Relaxed structures from a DFT study of gaseous AlF3(NHMe2); name: (dimethylamine)trifluoroaluminium

They can include metastable forms and fragments. An ion may have rearranged or come apart. Learned potentials proposed many of the starting structures.

The cation of AlF3(NHMe2) (1 Al, 2 C, 3 F, 7 H and 1 N atoms, charge +1, doublet), relaxed in ωB97X-D3(BJ):
14
pbc="F F F"
Al -2.052 2.659 1.173
F -2.066 3.853 0.072
F -2.803 2.614 2.61
F -1.139 1.32 0.757
C 0.538 -1.961 0.367
N 0.485 -0.667 -0.246
C 1.247 -0.308 -1.405
H 1.077 -2.674 -0.27
H -0.488 -2.305 0.585
H 1.058 -1.862 1.341
H -0.142 0.043 0.164
H 0.754 -0.754 -2.294
H 2.258 -0.74 -1.338
H 1.274 0.783 -1.519

The anion of AlF3(NHMe2) (1 Al, 2 C, 3 F, 7 H and 1 N atoms, charge -1, doublet), relaxed in ωB97X-D3(BJ):
14
pbc="F F F"
Al -1.401 -2.1 -1.303
F -2.212 -0.624 -0.972
F -0.395 -2.435 0.036
F -0.418 -1.856 -2.675
C 0.014 0.646 1.623
N -0.075 1.165 0.266
C 1.084 0.786 -0.533
H 0.856 1.128 2.153
H -0.91 0.889 2.174
H 0.16 -0.452 1.662
H -0.9 0.762 -0.17
H 0.929 1.093 -1.579
H 1.282 -0.305 -0.529
H 1.985 1.303 -0.154

The neutral form of AlF2(NHMe2) (1 Al, 2 C, 2 F, 7 H and 1 N atoms, doublet), relaxed in ωB97X-D3(BJ):
13
pbc="F F F"
Al 0.878 1.663 0.605
F 2.327 1.53 -0.246
F -0.198 2.786 -0.044
C 0.776 -1.206 -0.014
N -0.005 0.028 -0.226
C -1.421 -0.113 0.165
H 0.795 -1.433 1.062
H 0.331 -2.058 -0.553
H 1.806 -1.041 -0.357
H 0.034 0.268 -1.216
H -1.902 -0.947 -0.371
H -1.473 -0.304 1.246
H -1.947 0.826 -0.051

The cation of AlF2(NHMe2) (1 Al, 2 C, 2 F, 7 H and 1 N atoms, charge +1, singlet), relaxed in ωB97X-D3(BJ):
13
pbc="F F F"
Al 0.382 1.575 -0.825
F 0.581 1.809 -2.412
F 0.519 2.495 0.5
C 1.067 -0.873 0.309
N -0.098 -0.21 -0.371
C -1.327 -0.234 0.492
H 0.801 -1.904 0.579
H 1.931 -0.89 -0.372
H 1.315 -0.31 1.219
H -0.3 -0.736 -1.224
H -1.133 0.347 1.403
H -1.567 -1.272 0.76
H -2.172 0.204 -0.059

The anion of AlF2(NHMe2) (1 Al, 2 C, 2 F, 7 H and 1 N atoms, charge -1, singlet), relaxed in ωB97X-D3(BJ):
13
pbc="F F F"
Al 1.952 1.167 -2.419
F 2.05 -0.254 -1.426
F 0.483 1.863 -1.777
C 0.181 0.26 1.443
N -0.863 0.312 0.429
C -1.096 -0.998 -0.162
H 0.387 1.278 1.814
H 1.131 -0.168 1.066
H -0.16 -0.347 2.302
H -0.541 0.934 -0.311
H -1.834 -0.909 -0.976
H -0.176 -1.455 -0.58
H -1.514 -1.684 0.597
